Relaxed structures from a DFT study of anatase TiO2 with 1 Nd for Ti and 1 F for O in 8 formula units; lowest arrangement found, stress-free

They can include metastable forms, forms that only their symmetry keeps from distorting, and reference structures, such as a clean host or a free molecule. Many lattices were held, and may come from another functional. Learned potentials proposed many of the starting structures, and made any amorphous part.

A crystal, started in the anatase structure (NdTi7O15F), relaxed in PBEsol with the lattice free:
{"group": "Cm", "cell": {"a": 7.545, "b": 7.584, "c": 10.244, "beta": 91.26}, "sites": [["F", "2a", 0.4943, 0, 0.2805], ["Nd", "2a", 0.4855, 0.5, 0.9948], ["O", "2a", 0.0211, 0, 0.7621], ["O", "2a", 0.0436, 0.5, 0.7741], ["O", "2a", 0.1877, 0.5, 0.0718], ["O", "2a", 0.2334, 0, 0.4542], ["O", "2a", 0.2688, 0.5, 0.4541], ["O", "2a", 0.2834, 0, 0.0761], ["O", "2a", 0.4909, 0.5, 0.2234], ["O", "4b", 0.003, 0.2653, 0.5322], ["O", "4b", 0.2434, 0.2497, 0.2967], ["O", "4b", 0.2585, 0.2435, 0.6833], ["O", "4b", 0.4487, 0.2322, 0.9128], ["Ti", "2a", 0.2351, 0, 0.26], ["Ti", "2a", 0.2513, 0.5, 0.2669], ["Ti", "2a", 0.488, 0, 0.9658], ["Ti", "4b", 0.0079, 0.2495, 0.7268], ["Ti", "4b", 0.2517, 0.2473, 0.4938]]}

A crystal, started in the anatase structure (NdTi7O15F), relaxed in r2SCAN+rVV10 with the lattice free:
{"group": "Cm", "cell": {"a": 7.538, "b": 7.569, "c": 10.283, "beta": 91.55}, "sites": [["F", "2a", 0.4939, 0, 0.2832], ["Nd", "2a", 0.4826, 0.5, 0.9944], ["O", "2a", 0.0227, 0, 0.7618], ["O", "2a", 0.0502, 0.5, 0.7754], ["O", "2a", 0.1844, 0.5, 0.073], ["O", "2a", 0.2304, 0, 0.4538], ["O", "2a", 0.2722, 0.5, 0.4541], ["O", "2a", 0.2828, 0, 0.0769], ["O", "2a", 0.4901, 0.5, 0.2229], ["O", "4b", 0.004, 0.2684, 0.5325], ["O", "4b", 0.2433, 0.2497, 0.2968], ["O", "4b", 0.2605, 0.2415, 0.6823], ["O", "4b", 0.4445, 0.2314, 0.9114], ["Ti", "2a", 0.2348, 0, 0.2599], ["Ti", "2a", 0.2513, 0.5, 0.2671], ["Ti", "2a", 0.4857, 0, 0.9659], ["Ti", "4b", 0.0096, 0.2503, 0.7265], ["Ti", "4b", 0.2522, 0.247, 0.4938]]}

A crystal, started in the anatase structure (NdTi7O15F), relaxed in LDA with the lattice free:
{"group": "Cm", "cell": {"a": 7.477, "b": 7.511, "c": 10.176, "beta": 91.41}, "sites": [["F", "2a", 0.494, 0, 0.2817], ["Nd", "2a", 0.4846, 0.5, 0.9947], ["O", "2a", 0.0237, 0, 0.7626], ["O", "2a", 0.0481, 0.5, 0.7754], ["O", "2a", 0.1866, 0.5, 0.0728], ["O", "2a", 0.2327, 0, 0.4541], ["O", "2a", 0.27, 0.5, 0.4544], ["O", "2a", 0.2833, 0, 0.0763], ["O", "2a", 0.4906, 0.5, 0.2232], ["O", "4b", 0.0035, 0.2666, 0.5324], ["O", "4b", 0.2432, 0.2498, 0.2966], ["O", "4b", 0.2595, 0.2431, 0.6831], ["O", "4b", 0.4441, 0.2319, 0.9118], ["Ti", "2a", 0.2354, 0, 0.2602], ["Ti", "2a", 0.2508, 0.5, 0.266], ["Ti", "2a", 0.4868, 0, 0.9655], ["Ti", "4b", 0.0092, 0.2499, 0.7268], ["Ti", "4b", 0.2519, 0.2477, 0.4936]]}
